Relaxed surfaces of Co2MnSc (Fm-3m)

Miller indices refer to the conventional cell with roughly a = 6.0 Å. A slab's termination, or an adsorbate's site, needn't be the most stable one. Unless it was free, the lattice is the bulk crystal's, which may come from another functional.

A (110) slab (10 Co, 5 Mn and 5 Sc atoms, net moment 26.3 μB), relaxed in r2SCAN:
20
Lattice="4.2157 0 0 0 5.9618 0 0 0 23.3313" pbc="T T F"
Sc 0 2.981 7.363
Co 2.108 1.36 7.482
Co 2.108 4.602 7.482
Mn 0 0 7.593
Co 0 1.541 9.524
Mn 2.108 2.981 9.502
Co 0 4.421 9.524
Sc 2.108 0 9.625
Mn 0 0 11.666
Co 2.108 1.525 11.666
Sc 0 2.981 11.666
Co 2.108 4.437 11.666
Sc 2.108 0 13.707
Co 0 1.541 13.807
Mn 2.108 2.981 13.829
Co 0 4.421 13.807
Mn 0 0 15.738
Co 2.108 1.36 15.849
Co 2.108 4.602 15.849
Sc 0 2.981 15.969

A (311) slab (24 Co, 12 Mn and 12 Sc atoms, net moment 65.7 μB), relaxed in r2SCAN:
48
Lattice="7.3017 0 0 2.4339 8.0724 0 0 0 25.6854" pbc="T T F"
Sc 2.389 3.696 7.421
Co 3.431 7.78 7.975
Mn 4.795 5.247 8.3
Mn 3.4 1.094 8.402
Co 7.328 4.369 8.387
Co 1.201 1.892 8.823
Co 2.473 5.825 8.819
Sc 5.99 2.293 8.977
Sc 7.422 6.828 9.04
Co 3.657 3.299 9.581
Co 4.85 7.338 9.681
Mn 7.299 -0.001 10.214
Mn 1.341 4.019 10.234
Co 6.183 4.739 10.32
Co 4.827 0.732 10.563
Sc 2.421 1.485 11.1
Sc 3.691 5.481 11.078
Co 7.26 2.211 11.396
Co 8.513 6.247 11.424
Mn 4.892 2.925 11.891
Mn 6.109 6.961 11.92
Co 2.444 3.681 12.417
Co 3.652 7.695 12.387
Sc 7.291 4.401 12.818
Sc 6.095 0.369 12.867
Co 3.641 1.089 13.269
Co 4.867 5.148 13.298
Mn 1.193 1.845 13.794
Mn 2.409 5.882 13.766
Co 6.126 2.559 14.289
Co 7.307 6.595 14.262
Sc 3.664 3.285 14.585
Sc 4.828 7.361 14.607
Co 1.258 4.038 15.122
Co 7.203 0.031 15.366
Mn 4.743 0.751 15.452
Mn 6.088 4.771 15.472
Co 3.669 5.505 16.004
Co 2.428 1.471 16.104
Sc 8.399 6.015 16.645
Sc 7.397 2.477 16.708
Co 4.884 2.878 16.862
Co 6.045 7.017 16.866
Co 6.059 0.401 17.298
Mn 2.685 3.676 17.284
Mn 3.724 7.595 17.386
Co 5.088 5.062 17.71
Sc 3.696 1.074 18.265

A (331) slab (32 Co, 16 Mn and 16 Sc atoms, net moment 85.1 μB), relaxed in r2SCAN:
64
Lattice="4.2157 0 0 0 18.3756 0 0 0 25.8419" pbc="T T F"
Sc 0 3.139 7.569
Co 2.108 1.443 7.883
Co 0 10.717 7.985
Mn 0 0.114 8.231
Mn 2.108 9.258 8.192
Co 2.108 17.086 8.432
Co 0 7.834 8.503
Sc 2.108 6.165 8.656
Sc 0 15.419 8.706
Co 2.108 13.802 9.188
Co 0 4.819 9.286
Mn 2.108 3.372 9.543
Co 2.108 11.315 9.539
Mn 0 12.582 9.626
Co 0 2.013 9.82
Sc 2.108 0.486 10.234
Sc 0 9.693 10.213
Co 2.108 8.149 10.447
Co 0 17.339 10.461
Mn 0 6.789 10.812
Mn 2.108 15.934 10.787
Co 2.108 5.348 11.112
Co 0 14.54 11.142
Sc 0 3.889 11.609
Sc 2.108 13.075 11.592
Co 2.108 2.434 11.885
Co 0 11.626 11.912
Mn 0 0.949 12.239
Mn 2.108 10.134 12.232
Co 0 8.682 12.574
Co 2.108 17.849 12.574
Sc 2.108 7.253 12.914
Sc 0 16.442 12.927
Co 0 5.846 13.267
Co 2.108 15.013 13.268
Mn 2.108 4.371 13.603
Mn 0 13.561 13.61
Co 2.108 12.069 13.93
Co 0 2.885 13.957
Sc 2.108 1.43 14.233
Sc 0 10.619 14.25
Co 2.108 9.155 14.7
Co 0 18.347 14.73
Mn 2.108 16.906 15.03
Mn 0 7.76 15.055
Co 2.108 6.355 15.381
Co 0 15.546 15.394
Sc 0 4.834 15.608
Sc 2.108 14.001 15.628
Co 2.108 3.306 16.022
Mn 2.108 11.113 16.216
Mn 0 1.947 16.299
Co 0 12.38 16.303
Co 2.108 0.5 16.556
Co 0 9.893 16.654
Sc 2.108 8.275 17.135
Sc 0 17.529 17.186
Co 2.108 15.861 17.339
Co 0 6.609 17.41
Mn 2.108 5.205 17.611
Mn 0 14.437 17.65
Co 2.108 12.978 17.857
Co 0 3.877 17.958
Sc 2.108 2.18 18.273

A (111) slab (6 Co, 3 Mn and 3 Sc atoms, net moment 16.1 μB), relaxed in r2SCAN with the first 4 atoms held:
12
Lattice="4.2157 0 0 -2.1078 3.6509 0 0 0 24.3657" pbc="T T F"
Sc 2.108 1.217 10.892
Co 0 0 11.753
Mn 0 2.434 12.613
Co 2.108 1.217 13.474
Sc 0 2.434 7.415
Co 2.108 1.217 8.367
Mn 0 0 9.168
Co 0 2.434 9.933
Sc 0 0 14.315
Co 0 2.434 15.521
Mn 2.108 1.217 16.022
Co 0 0 16.728
